Sb4SiSe4S4 (Imm2)

Sb4SiSe4S4 was derived from V4SiSe8 (F-43m; itself a constructed crystal) by replacing V by Sb, then replacing 50% of the Se by S in an ordered pattern.

Structure relaxed by HSE06 in the program VASP. Relaxed separately: r2SCAN (VASP).

Computing times, on virtual CPUs of a shared Intel Xeon server
Method | k-points | One run
HSE06 (VASP) | 2×2×2 | 7 min on 2 CPUs
r2SCAN (VASP) | 4×4×4 | 3.6 min on 2 CPUs
MS2 (VASP) | 4×4×4 | 3.2 min on 2 CPUs
MN15-L (VASP) | 4×4×4 | 22 min on 2 CPUs
TPSSh (VASP) | 2×2×2 | 5.4 min on 2 CPUs
One run is the wall time to compute the 13-atom cell from scratch, at fixed geometry with those k-points, plus any analysis of its bands, orbitals and charges, which differs between methods. Semilocal runs correct the energies, forces and stresses of HSE06 (VASP) for a coarse k-mesh, and a single run's time leaves them out.

Spin-orbit coupling is left out of the properties listed below, though the crystal holds Sb. The formation energy's elemental references include the S8 molecule. Optical values are for the mean permittivity over polarisations, from direct transitions, broadened by 0.1 eV or more, and lack excitons, local fields and phonons. They have a k-mesh of their own (6×6×6), which can leave them a few per cent off. For HSE06 they come from its own bands, often on a coarser mesh. The onset of absorption is not the band gap. In tests on known crystals, it was typically 23% too low in PBEsol and 8% too low in r2SCAN, but 9% too high with the hybrid HSE06. The HSE06 k-mesh is coarse, which can put its gap about 0.05 eV off.

The crystal is orthorhombic (Imm2). Its primitive cell in fractional coordinates:
a, b, c = 7.945, 7.958, 7.958 Å; α, β, γ = 60.69°, 60.05°, 60.05°
Si 0.9823 0.0177 0.0177
Sb 0.6244 0.1386 0.6126
Sb 0.6244 0.6126 0.1386
Sb 0.6159 0.6159 0.6159
Sb 0.1522 0.6159 0.6159
S 0.8804 0.3418 0.8974
S 0.8804 0.8974 0.3418
S 0.3887 0.8316 0.391
S 0.3887 0.391 0.8316
Se 0.8782 0.8931 0.8931
Se 0.3357 0.8931 0.8931
Se 0.3802 0.3756 0.3756
Se 0.8686 0.3756 0.3756

Property | Method and value
Band gap (eV) | HSE06 gives 1.23, r2SCAN gives 0.89
Formation energy (eV/atom) | HSE06 gives −0.294, r2SCAN gives −0.337
Volume per atom (Å³) | HSE06 gives 27.53, r2SCAN gives 27.65
Onset of strong absorption (10 per μm), in eV | HSE06 gives 2.21, r2SCAN gives 1.84

In HSE06 the gap is indirect; the valence edge is mainly Se p and S p. PBEsol+D3 in the program GPAW disagrees on the band gap, giving 0.58 eV.

At 0 K, PBEsol in the program VASP finds no imaginary vibration at the zone centre, though the machine-learned potential MACE-MPA-0 finds it unstable against strain. Its HSE06 energy of mixing from Sb4SiSe8 and Sb4SiS8 in the F-43m structure is +3 meV/atom.